Relaxed structures: Pbcn Mo2C(111) on I4/mmm Ba2ZrS4(001)

2 cells of Mo2C(111) on 4 of Ba2ZrS4(001), with [10-1] along [1-10]; the film is strained by +2.6% and −2.4% in the plane and +0.2% along its normal. The learned potential PET-MAD placed the film on the substrate, for up to three pairs of terminations. DFT then relaxed up to 6 Å on each side of the interface, with the rest of the substrate held and the rest of the film rigid, and the same atoms of each slab alone.

The interface (24 Ba, 32 C, 64 Mo, 48 S and 12 Zr atoms), relaxed in r2SCAN+rVV10:
180
Lattice="4.9585 4.9585 0 -9.917 9.917 0 0 0 48" pbc="T T F"
S -0.006 4.953 6.96
S 4.953 4.953 6.96
S -4.964 9.911 6.96
S -0.006 9.911 6.96
Ba -2.472 2.478 7.394
Ba -7.431 7.436 7.394
Ba -2.472 7.436 7.394
Ba -7.431 12.395 7.394
S 0.006 2.477 9.534
Zr -4.955 4.956 9.498
S -2.478 4.956 9.533
Zr 0.003 4.956 9.498
S 2.48 4.956 9.533
S -4.952 7.435 9.534
S 0.006 7.435 9.534
Zr -9.914 9.915 9.498
S -7.437 9.915 9.533
Zr -4.955 9.915 9.498
S -2.478 9.915 9.533
S -4.952 12.393 9.534
Ba -2.479 2.479 11.769
Ba 2.479 2.479 11.769
Ba -7.438 7.438 11.769
Ba -2.479 7.438 11.769
S 0 0 12.112
S -4.958 4.958 12.112
S 0 4.958 12.112
S -4.958 9.917 12.112
S -2.479 2.479 14.835
S 2.479 2.479 14.835
S -7.438 7.438 14.835
S -2.479 7.438 14.835
Ba 0 0 15.178
Ba -4.958 4.958 15.178
Ba 0 4.958 15.178
Ba -4.958 9.917 15.178
Zr -2.479 2.479 17.415
S 0 2.479 17.415
Zr 2.479 2.479 17.415
S -2.479 4.958 17.415
S 2.479 4.958 17.415
Zr -7.438 7.438 17.415
S -4.958 7.438 17.415
Zr -2.479 7.438 17.415
S 0 7.438 17.415
S -7.438 9.917 17.415
S -2.479 9.917 17.415
S -4.958 12.396 17.415
Ba 0 0 19.651
Ba -4.958 4.959 19.651
Ba 0 4.958 19.651
Ba -4.958 9.917 19.651
S -2.479 2.479 19.994
S 2.479 2.479 19.994
S -7.438 7.438 19.994
S -2.479 7.438 19.994
S 0 0 22.717
S -4.958 4.959 22.717
S 0 4.958 22.717
S -4.958 9.917 22.717
Ba -2.479 2.479 23.06
Ba 2.479 2.479 23.06
Ba -7.438 7.438 23.06
Ba -2.479 7.438 23.06
S -7.434 9.854 25.107
Zr 0.037 5.012 25.157
S 0.017 7.446 25.211
Zr -5.029 9.959 25.185
S -2.432 5.043 25.325
S -5.015 7.44 25.349
Zr -9.832 9.926 25.289
S -2.543 9.872 25.306
Zr -0.01 9.905 25.299
S -5.07 12.409 25.338
S 2.533 5.159 25.417
S 0.236 2.556 25.667
Ba -2.441 2.698 27.342
Ba -2.434 12.138 27.433
Ba -2.747 7.577 27.509
S -0.029 9.664 27.842
S -9.376 9.495 27.914
Ba 2.574 3.251 27.967
S -5.579 10.034 28
S -0.013 5.771 28.291
Mo -0.067 7.893 29.642
Mo -7.548 10.232 29.562
Mo -1.838 5.63 30.22
Mo -4.365 13.201 30.239
C -1.959 7.822 30.311
Mo -4.672 10.106 30.28
C -3.109 11.431 30.272
C -0.602 3.881 30.386
C -9.368 10.335 30.536
Mo -2.156 2.643 30.61
Mo 0.867 5.365 30.691
Mo -6.57 7.809 30.881
C 2.258 3.799 31.014
Mo 0.696 2.419 31.095
C -5.204 6.26 31.079
Mo -1.854 9.882 31.073
C 0.87 7.488 31.333
C -6.468 9.968 31.286
Mo 3.711 5.172 31.498
Mo -3.711 7.658 31.455
Mo -6.417 12.097 31.62
Mo -3.954 4.688 31.703
Mo -0.93 7.288 32.238
Mo -8.287 9.728 32.285
Mo -1.109 4.45 32.502
Mo -3.61 11.817 32.486
Mo 1.987 7.096 33.074
Mo -5.468 9.567 33.057
Mo 1.715 4.044 33.205
Mo -5.718 6.541 33.234
C -2.949 4.236 33.495
C 3.266 5.453 33.488
C -4.164 7.939 33.469
C -5.44 11.657 33.459
Mo -2.59 9.307 33.703
Mo -0.112 1.874 33.764
Mo -5.423 13.718 34.036
Mo -2.945 6.295 34.056
C -0.076 3.961 34.277
C -1.371 7.665 34.27
C -8.805 10.129 34.283
C -2.571 11.39 34.271
Mo 0.2 9.041 34.515
Mo -7.244 11.526 34.506
Mo -0.055 6.035 34.753
Mo -7.502 8.506 34.756
Mo -1.917 3.772 35.27
Mo -4.396 11.209 35.27
Mo 2.796 5.788 35.533
Mo -4.642 8.267 35.533
Mo 0.937 3.516 36.036
Mo -1.542 10.953 36.036
Mo -1.806 7.928 36.278
Mo -9.244 10.407 36.278
C 0.969 5.6 36.51
C -6.469 8.079 36.51
C -0.268 9.318 36.511
C -7.706 11.797 36.511
Mo -3.659 5.739 36.736
Mo -6.138 13.176 36.736
Mo 0.967 7.669 37.087
Mo -6.47 10.148 37.087
C -2.425 4.091 37.293
C 3.833 5.306 37.308
C -3.605 7.785 37.308
C -4.905 11.529 37.293
Mo -0.861 5.452 37.507
Mo -3.34 12.89 37.507
Mo -1.138 2.456 37.717
Mo -3.617 9.894 37.717
Mo 2.007 5.186 38.283
Mo -5.431 7.666 38.283
Mo 1.762 2.258 38.519
Mo -0.717 9.695 38.519
Mo 4.797 4.825 39.135
Mo -2.641 7.305 39.135
Mo -2.866 4.345 39.317
Mo -5.345 11.783 39.317
C -0.084 2.044 39.454
C -2.564 9.482 39.454
C -1.374 5.729 39.656
C -3.853 13.167 39.656
Mo 0.186 7.107 39.75
Mo -7.252 9.586 39.75
Mo -0.023 4.183 39.913
Mo -2.502 11.621 39.913
Mo 3.009 6.856 40.307
Mo -4.429 9.336 40.307
C 0.361 9.141 40.438
C -7.076 11.62 40.438
Mo 2.694 3.854 40.534
C 1.444 5.557 40.462
Mo -4.744 6.333 40.534
C -5.993 8.037 40.462
Mo 0.955 1.633 41.056
Mo -1.524 9.071 41.056

The strained slab of Pbcn Mo2C(111) alone (32 C and 64 Mo atoms), relaxed in r2SCAN+rVV10:
96
Lattice="4.9585 4.9585 0 -9.917 9.917 0 0 0 25.6" pbc="T T F"
Mo -0.085 7.884 7.117
Mo -7.522 10.363 7.117
C -0.595 3.947 7.665
Mo -1.898 5.615 7.694
C -1.97 7.794 7.695
C -9.407 10.274 7.695
C -3.074 11.385 7.665
Mo -4.377 13.053 7.694
Mo -2.147 2.631 7.9
Mo -4.626 10.069 7.9
Mo 0.901 5.303 8.209
Mo -6.536 7.782 8.209
C 2.254 3.748 8.44
C -5.184 6.228 8.44
Mo 0.628 2.413 8.494
Mo -1.851 9.85 8.494
C 0.918 7.421 8.709
C -6.519 9.9 8.709
Mo 3.743 5.137 8.89
Mo -3.695 7.616 8.89
Mo -3.956 4.639 9.043
Mo -6.435 12.077 9.043
Mo -0.909 7.228 9.657
Mo -8.347 9.707 9.657
Mo -1.131 4.386 9.897
Mo -3.61 11.824 9.897
Mo 1.988 7.058 10.444
Mo -5.45 9.537 10.444
Mo 1.693 4.071 10.617
Mo -5.744 6.55 10.617
C -2.97 4.199 10.874
C 3.283 5.426 10.887
C -4.155 7.905 10.887
C -5.449 11.636 10.874
Mo -0.105 1.846 11.131
Mo -2.584 9.283 11.131
Mo -2.944 6.261 11.466
Mo -5.423 13.698 11.466
C -0.093 3.921 11.683
C -1.364 7.627 11.673
C -8.801 10.107 11.673
C -2.572 11.359 11.683
Mo 0.197 9.019 11.925
Mo -7.24 11.498 11.925
Mo -0.061 6 12.157
Mo -7.499 8.479 12.157
Mo -1.925 3.747 12.676
Mo -4.404 11.185 12.676
Mo 2.788 5.764 12.938
Mo -4.65 8.243 12.938
Mo 0.929 3.491 13.441
Mo -1.55 10.929 13.441
Mo -1.815 7.904 13.683
Mo -9.252 10.383 13.683
C 0.961 5.576 13.915
C -6.477 8.055 13.915
C -0.277 9.294 13.917
C -7.714 11.773 13.917
Mo -3.667 5.714 14.141
Mo -6.146 13.152 14.141
Mo 0.959 7.644 14.492
Mo -6.479 10.124 14.492
C -2.434 4.067 14.699
C 3.824 5.281 14.713
C -3.613 7.761 14.713
C -4.913 11.505 14.699
Mo -0.869 5.428 14.912
Mo -3.349 12.866 14.912
Mo -1.147 2.432 15.123
Mo -3.626 9.869 15.123
Mo 1.999 5.162 15.688
Mo -5.439 7.641 15.688
Mo 1.754 2.233 15.925
Mo -0.726 9.671 15.925
Mo 4.789 4.801 16.541
Mo -2.649 7.28 16.541
Mo -2.874 4.32 16.722
Mo -5.354 11.758 16.722
C -0.093 2.02 16.86
C -2.572 9.458 16.86
C -1.382 5.705 17.062
C -3.861 13.142 17.062
Mo 0.178 7.083 17.156
Mo -7.26 9.562 17.156
Mo -0.032 4.159 17.319
Mo -2.511 11.596 17.319
Mo 3 6.832 17.712
Mo -4.438 9.311 17.712
C 0.353 9.117 17.844
C -7.084 11.596 17.844
Mo 2.686 3.829 17.939
C 1.436 5.533 17.868
Mo -4.752 6.309 17.939
C -6.002 8.012 17.868
Mo 0.947 1.609 18.462
Mo -1.532 9.046 18.462

The interface (24 Ba, 32 C, 64 Mo, 48 S and 12 Zr atoms), relaxed in r2SCAN+rVV10:
180
Lattice="4.9585 4.9585 0 -9.917 9.917 0 0 0 48" pbc="T T F"
S -0.006 4.953 7.091
S 4.953 4.953 7.091
S -4.964 9.911 7.091
S -0.006 9.911 7.091
Ba -2.472 2.478 7.525
Ba -7.431 7.436 7.525
Ba -2.472 7.436 7.525
Ba -7.431 12.395 7.525
Zr -4.955 4.956 9.629
Zr 0.003 4.956 9.629
Zr -9.914 9.915 9.629
Zr -4.955 9.915 9.629
S 0.006 2.477 9.664
S -2.478 4.956 9.664
S 2.48 4.956 9.664
S -4.952 7.435 9.664
S 0.006 7.435 9.664
S -7.437 9.915 9.664
S -2.478 9.915 9.664
S -4.952 12.393 9.664
Ba -2.479 2.479 11.9
Ba 2.479 2.479 11.9
Ba -7.438 7.438 11.9
Ba -2.479 7.438 11.9
S 0 0 12.243
S -4.958 4.958 12.243
S 0 4.958 12.243
S -4.958 9.917 12.243
S -2.479 2.479 14.966
S 2.479 2.479 14.966
S -7.438 7.438 14.966
S -2.479 7.438 14.966
Ba 0 0 15.309
Ba -4.958 4.958 15.309
Ba 0 4.958 15.309
Ba -4.958 9.917 15.309
Zr -2.479 2.479 17.546
S 0 2.479 17.546
Zr 2.479 2.479 17.546
S -2.479 4.958 17.546
S 2.479 4.958 17.546
Zr -7.438 7.438 17.546
S -4.958 7.438 17.546
Zr -2.479 7.438 17.546
S 0 7.438 17.546
S -7.438 9.917 17.546
S -2.479 9.917 17.546
S -4.958 12.396 17.546
Ba 0 0 19.782
Ba -4.958 4.959 19.782
Ba 0 4.958 19.782
Ba -4.958 9.917 19.782
S -2.479 2.479 20.125
S 2.479 2.479 20.125
S -7.438 7.438 20.125
S -2.479 7.438 20.125
S 0 0 22.848
S -4.958 4.959 22.848
S 0 4.958 22.848
S -4.958 9.917 22.848
Ba -2.479 2.479 23.191
Ba 2.479 2.479 23.191
Ba -7.438 7.438 23.191
Ba -2.479 7.438 23.191
Zr -9.901 9.93 25.301
S -2.519 9.852 25.327
S -4.886 12.405 25.345
Zr 0.02 4.975 25.4
S 2.521 5.01 25.404
S -7.444 9.882 25.359
Zr -0.03 9.901 25.359
S 0.043 2.483 25.478
S -5.022 7.406 25.493
S -0.006 7.434 25.518
Zr -4.965 9.879 25.485
S -2.478 4.863 25.657
Ba -7.232 12.33 27.274
Ba -2.549 7.446 27.476
Ba -2.883 12.399 27.805
Ba -2.086 2.345 28.002
S 0.415 4.984 28.049
S -0.502 10.014 27.996
S -5.114 10.048 28.092
S -9.754 9.954 28.18
Mo 1.595 3.995 29.831
Mo -5.331 6.589 29.876
Mo 1.104 1.45 30.081
Mo -1.17 9.076 30.191
Mo -5.651 14.1 30.482
C -4.284 12.407 30.731
C -1.802 4.946 30.766
Mo -3.088 6.662 30.754
C -3.052 8.786 30.825
Mo -5.817 11.02 30.762
C -0.722 1.324 30.854
Mo -3.32 3.641 31.066
Mo -0.286 6.264 31.284
Mo -7.736 8.755 31.336
Mo -3.04 10.822 31.532
Mo -0.637 3.323 31.562
C 1.01 4.676 31.643
C -6.36 7.245 31.59
C -7.669 10.86 31.674
C -0.27 8.347 31.814
Mo 2.568 6.055 31.988
Mo -4.83 8.674 31.962
Mo 2.294 3.03 32.262
Mo -5.212 5.575 32.303
Mo 0.419 0.746 32.722
Mo -2.052 8.218 32.789
Mo -4.812 12.775 32.931
Mo -2.305 5.301 33.026
Mo -6.655 10.458 33.512
Mo 0.784 7.969 33.568
Mo 0.52 4.962 33.729
Mo -6.908 7.47 33.698
C -4.119 5.109 34.034
C 2.084 6.341 34.006
C -5.338 8.851 33.979
C -6.596 12.526 34.011
Mo -1.303 2.766 34.231
Mo -3.767 10.239 34.253
Mo 3.331 4.699 34.55
Mo -4.133 7.189 34.592
C -3.752 12.311 34.738
C -0.064 1.114 34.762
C -1.266 4.837 34.781
C -2.557 8.562 34.791
Mo 1.482 2.491 35.025
Mo -0.996 9.936 35.039
Mo -8.665 9.417 35.224
Mo -1.247 6.931 35.251
Mo -3.086 4.673 35.781
Mo -5.566 12.11 35.781
Mo 1.626 6.689 36.043
Mo -5.811 9.168 36.043
Mo -0.228 4.413 36.543
Mo -2.707 11.851 36.543
Mo -0.491 1.403 36.787
Mo -2.97 8.841 36.787
C -0.202 6.506 37.011
C -7.639 8.985 37.011
C 1.032 2.796 37.052
C -1.447 10.234 37.052
Mo 2.601 4.167 37.248
Mo -4.837 6.646 37.248
Mo -0.213 8.576 37.59
Mo -7.65 11.056 37.59
C -3.587 4.986 37.784
C 2.659 6.215 37.817
C -4.779 8.695 37.817
C -6.066 12.424 37.784
Mo -2.032 6.354 37.998
Mo -4.511 13.792 37.998
Mo -2.286 3.354 38.254
Mo -4.766 10.792 38.254
Mo 0.821 6.104 38.785
Mo -6.617 8.584 38.785
Mo 0.517 3.083 39.108
Mo -1.962 10.521 39.108
Mo 3.608 5.785 39.611
Mo -3.83 8.264 39.611
Mo -3.988 5.212 39.793
Mo -6.468 12.65 39.793
C -2.54 6.683 40.142
C -5.019 14.121 40.142
C -1.242 2.891 40.179
Mo -0.939 8.027 40.196
C -3.721 10.329 40.179
Mo -8.377 10.506 40.196
Mo -1.211 5.068 40.343
Mo -3.691 12.506 40.343
C 1.671 2.606 40.839
Mo 1.818 7.792 40.78
C -0.808 10.044 40.839
Mo -5.62 10.271 40.78
Mo 1.563 4.68 40.954
C 0.274 6.393 40.956
Mo -5.874 7.159 40.954
C -7.163 8.872 40.956

The strained slab of Pbcn Mo2C(111) alone (32 C and 64 Mo atoms), relaxed in r2SCAN+rVV10:
96
Lattice="4.9585 4.9585 0 -9.917 9.917 0 0 0 25.6" pbc="T T F"
Mo 1.854 4.003 7.229
Mo -5.585 6.484 7.228
Mo 1.164 1.535 7.523
Mo -1.316 8.975 7.523
C -0.704 1.29 8.131
C -1.808 4.954 8.103
Mo -3.18 6.594 8.065
C -3.184 8.727 8.131
C -4.287 12.391 8.103
Mo -5.659 14.033 8.064
Mo -3.358 3.645 8.319
Mo -5.838 11.084 8.319
Mo -0.329 6.27 8.684
Mo -7.766 8.749 8.683
Mo -0.623 3.339 8.851
C 1.022 4.715 8.944
C -6.416 7.195 8.945
Mo -3.103 10.777 8.85
C -0.294 8.362 9.108
C -7.732 10.841 9.11
Mo 2.557 6.125 9.326
Mo -4.881 8.604 9.326
Mo 2.237 3.061 9.613
Mo -5.201 5.541 9.613
Mo 0.383 0.743 10.114
Mo -2.096 8.181 10.113
Mo -2.347 5.3 10.345
Mo -4.827 12.738 10.345
Mo 0.762 7.972 10.891
Mo -6.676 10.451 10.891
Mo 0.504 4.971 11.049
Mo -6.934 7.45 11.049
C 2.076 6.354 11.344
C -5.361 8.833 11.344
C -4.144 5.091 11.384
C -6.624 12.529 11.384
Mo -1.302 2.774 11.573
Mo -3.781 10.211 11.573
Mo 3.296 4.702 11.935
Mo -4.142 7.181 11.935
C -0.087 1.113 12.129
C -1.278 4.844 12.117
C -2.566 8.55 12.129
C -3.758 12.281 12.117
Mo 1.463 2.491 12.392
Mo -1.016 9.929 12.392
Mo -1.26 6.925 12.597
Mo -8.698 9.404 12.597
Mo -3.102 4.665 13.134
Mo -5.581 12.103 13.134
Mo 1.61 6.682 13.396
Mo -5.827 9.161 13.396
Mo -0.243 4.406 13.896
Mo -2.723 11.843 13.896
Mo -0.507 1.396 14.14
Mo -2.986 8.834 14.14
C 1.016 2.789 14.405
C -0.217 6.498 14.364
C -7.655 8.978 14.364
C -1.463 10.227 14.405
Mo 2.585 4.159 14.6
Mo -4.852 6.639 14.6
Mo -0.228 8.569 14.943
Mo -7.666 11.049 14.943
C -3.603 4.979 15.137
C -6.082 12.416 15.137
C 2.643 6.208 15.169
C -4.795 8.688 15.169
Mo -2.048 6.347 15.351
Mo -4.527 13.785 15.351
Mo -2.302 3.347 15.607
Mo -4.782 10.785 15.607
Mo 0.805 6.097 16.138
Mo -6.633 8.576 16.138
Mo 0.501 3.076 16.461
Mo -1.978 10.514 16.461
Mo 3.592 5.778 16.965
Mo -3.846 8.257 16.965
Mo -4.004 5.205 17.146
Mo -6.483 12.643 17.146
C -1.258 2.884 17.532
C -2.556 6.676 17.495
Mo -0.955 8.019 17.549
C -3.737 10.321 17.532
Mo -8.393 10.499 17.549
C -5.035 14.114 17.495
Mo -1.227 5.061 17.696
Mo -3.706 12.498 17.696
Mo 1.802 7.785 18.133
Mo -5.636 10.264 18.133
C 1.655 2.599 18.192
C -0.824 10.037 18.192
Mo 1.548 4.673 18.307
C 0.259 6.386 18.309
Mo -5.89 7.152 18.307
C -7.179 8.865 18.309

The interface (24 Ba, 32 C, 64 Mo, 48 S and 12 Zr atoms), relaxed in r2SCAN+rVV10:
180
Lattice="4.9585 4.9585 0 -9.917 9.917 0 0 0 48" pbc="T T F"
S -0.006 4.953 6.964
S 4.953 4.953 6.964
S -4.964 9.911 6.964
S -0.006 9.911 6.964
Ba -2.472 2.478 7.398
Ba -7.431 7.436 7.398
Ba -2.472 7.436 7.398
Ba -7.431 12.395 7.398
S 0.006 2.477 9.537
Zr -4.955 4.956 9.502
S -2.478 4.956 9.536
Zr 0.003 4.956 9.502
S 2.48 4.956 9.536
S -4.952 7.435 9.537
S 0.006 7.435 9.537
Zr -9.914 9.915 9.502
S -7.437 9.915 9.536
Zr -4.955 9.915 9.502
S -2.478 9.915 9.536
S -4.952 12.393 9.537
Ba -2.479 2.479 11.773
Ba 2.479 2.479 11.773
Ba -7.438 7.438 11.773
Ba -2.479 7.438 11.773
S 0 0 12.116
S -4.958 4.958 12.116
S 0 4.958 12.116
S -4.958 9.917 12.116
S -2.479 2.479 14.839
S 2.479 2.479 14.839
S -7.438 7.438 14.839
S -2.479 7.438 14.839
Ba 0 0 15.182
Ba -4.958 4.958 15.182
Ba 0 4.958 15.182
Ba -4.958 9.917 15.182
Zr -2.479 2.479 17.419
S 0 2.479 17.419
Zr 2.479 2.479 17.419
S -2.479 4.958 17.419
S 2.479 4.958 17.419
Zr -7.438 7.438 17.419
S -4.958 7.438 17.419
Zr -2.479 7.438 17.419
S 0 7.438 17.419
S -7.438 9.917 17.419
S -2.479 9.917 17.419
S -4.958 12.396 17.419
Ba 0 0 19.655
Ba -4.958 4.959 19.655
Ba 0 4.958 19.655
Ba -4.958 9.917 19.655
S -2.479 2.479 19.998
S 2.479 2.479 19.998
S -7.438 7.438 19.998
S -2.479 7.438 19.998
S 0 0 22.721
S -4.958 4.959 22.721
S 0 4.958 22.721
S -4.958 9.917 22.721
Ba -2.479 2.479 23.064
Ba 2.479 2.479 23.064
Ba -7.438 7.438 23.064
Ba -2.479 7.438 23.064
S -2.523 4.848 25.146
Zr -0.039 4.941 25.249
S -4.89 7.473 25.189
S -7.397 9.934 25.25
Zr -4.951 9.939 25.15
S -2.486 9.918 25.206
S -4.981 12.393 25.228
Zr -4.956 4.97 25.282
Zr -0.001 0.019 25.412
S -0.19 7.424 25.403
S 0.064 2.502 25.484
S 2.444 5.063 25.643
Ba -7.289 7.362 27.158
Ba -2.72 7.596 27.612
Ba 1.993 7.747 27.633
Ba -7.205 12.231 27.613
S -4.975 5.29 27.853
S -9.45 9.599 27.858
S -0.782 4.993 27.974
S -4.705 9.957 28.129
Mo -8.148 9.19 29.911
Mo -0.577 6.423 29.984
C -6.834 7.464 29.956
C -0.665 8.469 30.093
Mo -0.708 3.592 30.162
C 0.915 4.894 30.16
Mo -3.361 10.906 30.152
C -8.037 11.267 30.156
Mo -5.503 5.718 30.471
Mo -5.231 8.757 30.45
Mo 2.338 6.217 30.709
C -3.894 7.093 30.703
C -2.639 3.432 30.77
Mo 1.992 3.28 30.913
C 3.631 4.6 30.856
C -5.213 10.891 30.922
Mo -2.411 8.521 31.159
Mo 0.118 1.102 31.275
Mo -2.592 5.497 31.36
Mo -5.033 12.962 31.414
Mo 0.532 8.24 31.855
Mo -6.946 10.612 31.913
Mo -7.204 7.676 32.125
Mo 0.204 5.238 32.222
Mo -4.142 10.412 32.716
Mo -1.693 2.998 32.752
Mo -4.427 7.371 32.846
Mo 3.063 4.96 33.018
C -0.345 1.372 33.235
C -1.648 5.084 33.179
C -2.872 8.752 33.173
C -4.071 12.495 33.187
Mo -1.283 10.134 33.403
Mo 1.23 2.734 33.462
Mo -1.605 7.154 33.725
Mo -9.021 9.591 33.748
C -6.198 7.263 33.947
C -0.025 8.52 33.891
C -7.45 10.977 33.95
C 1.231 4.813 34.004
Mo -3.448 4.961 34.194
Mo -5.905 12.353 34.218
Mo -6.184 9.334 34.441
Mo 1.247 6.905 34.453
Mo -0.607 4.621 34.948
Mo -3.055 12.019 34.949
Mo -0.839 1.674 35.223
Mo -3.318 9.112 35.223
Mo 2.25 4.37 35.752
Mo -5.188 6.849 35.752
Mo -0.48 8.79 35.957
Mo -7.918 11.269 35.957
C -3.9 5.208 36.213
C 2.293 6.452 36.21
C -5.145 8.932 36.21
C -6.379 12.646 36.213
Mo -2.325 6.572 36.423
Mo -4.804 14.009 36.423
Mo -2.657 3.558 36.785
Mo -5.136 10.996 36.785
C 0.171 1.208 36.952
C -1.091 4.935 36.996
C -2.308 8.645 36.952
C -3.571 12.373 36.996
Mo 0.479 6.29 37.246
Mo -6.959 8.769 37.246
Mo 0.206 3.303 37.431
Mo -2.273 10.74 37.431
Mo 3.337 6.001 37.974
Mo -4.101 8.48 37.974
Mo -4.345 5.556 38.227
Mo -6.824 12.993 38.227
Mo -1.265 8.199 38.709
Mo -8.703 10.678 38.709
Mo -1.539 5.107 39.04
Mo -4.018 12.544 39.04
C 1.266 2.876 39.201
C -1.213 10.313 39.201
C -0.011 6.542 39.328
C -7.449 9.022 39.328
Mo 1.619 7.925 39.495
Mo -5.819 10.404 39.495
Mo 1.325 4.977 39.629
Mo -6.113 7.456 39.629
Mo -0.612 2.7 40.014
Mo -3.091 10.137 40.014
C -3.283 5.02 40.155
C 2.822 6.295 40.179
C -4.616 8.774 40.179
C -5.762 12.458 40.155
Mo 4.175 4.678 40.282
Mo -3.263 7.157 40.282
Mo -0.176 9.649 40.778
Mo -7.614 12.128 40.778
Mo -0.811 7.224 41.063
Mo -8.249 9.703 41.063

The strained slab of Pbcn Mo2C(111) alone (32 C and 64 Mo atoms), relaxed in r2SCAN+rVV10:
96
Lattice="4.9585 4.9585 0 -9.917 9.917 0 0 0 25.6" pbc="T T F"
C 0.73 4.933 7.243
C -6.707 7.412 7.242
Mo -0.557 6.665 7.308
C -0.667 8.753 7.338
Mo -7.995 9.144 7.308
C -8.104 11.232 7.338
Mo -0.807 3.54 7.515
Mo -3.286 10.978 7.515
Mo 2.252 6.209 7.871
Mo -5.186 8.688 7.871
Mo 1.924 3.273 8.02
C -2.723 3.439 8.041
C 3.571 4.589 8.026
Mo -5.514 5.752 8.02
C -3.867 7.068 8.026
C -5.202 10.877 8.041
Mo 0.066 1.087 8.458
Mo -2.413 8.525 8.458
Mo -2.608 5.511 8.63
Mo -5.088 12.949 8.63
Mo 0.477 8.157 9.107
Mo -6.961 10.636 9.107
Mo 0.204 5.193 9.439
Mo -7.233 7.673 9.439
Mo -1.682 2.994 9.98
Mo -4.161 10.432 9.98
Mo 3.02 4.954 10.196
Mo -4.417 7.433 10.196
C -1.646 5.078 10.431
C -4.125 12.516 10.431
C -0.378 1.356 10.454
C -2.857 8.794 10.454
Mo 1.211 2.717 10.65
Mo -1.268 10.155 10.65
Mo -1.605 7.138 10.99
Mo -9.042 9.617 10.99
C 1.216 4.8 11.227
C -6.221 7.279 11.227
C -0.036 8.513 11.164
C -7.474 10.993 11.164
Mo -3.455 4.944 11.453
Mo -5.934 12.382 11.453
Mo 1.224 6.891 11.704
Mo -6.214 9.371 11.704
Mo -0.613 4.612 12.2
Mo -3.093 12.05 12.2
Mo -0.854 1.679 12.47
Mo -3.334 9.117 12.47
Mo 2.234 4.374 12.999
Mo -5.204 6.853 12.999
Mo -0.496 8.794 13.204
Mo -7.934 11.274 13.204
C -3.916 5.213 13.46
C 2.277 6.457 13.457
C -5.161 8.936 13.457
C -6.395 12.651 13.46
Mo -2.341 6.576 13.67
Mo -4.82 14.014 13.67
Mo -2.672 3.563 14.032
Mo -5.152 11 14.032
C 0.155 1.212 14.199
C -1.107 4.94 14.243
C -2.324 8.65 14.199
C -3.587 12.378 14.243
Mo 0.463 6.294 14.493
Mo -6.975 8.774 14.493
Mo 0.19 3.307 14.678
Mo -2.289 10.745 14.678
Mo 3.321 6.005 15.221
Mo -4.117 8.485 15.221
Mo 3.077 3.081 15.474
Mo -4.361 5.56 15.474
Mo -1.281 8.204 15.956
Mo -8.719 10.683 15.956
Mo -1.555 5.111 16.287
Mo -4.034 12.549 16.287
C 1.25 2.881 16.448
C -1.229 10.318 16.448
C -0.027 6.547 16.575
C -7.465 9.026 16.575
Mo 1.603 7.93 16.742
Mo -5.834 10.409 16.742
Mo 1.309 4.981 16.875
Mo -6.129 7.461 16.875
Mo -0.628 2.704 17.261
Mo -3.107 10.142 17.261
C -3.299 5.025 17.402
C 2.806 6.3 17.426
C -4.632 8.779 17.426
C -5.778 12.463 17.402
Mo 4.159 4.683 17.529
Mo -3.279 7.162 17.529
Mo -0.192 9.654 18.025
Mo -7.63 12.133 18.025
Mo -0.827 7.229 18.31
Mo -8.265 9.708 18.31
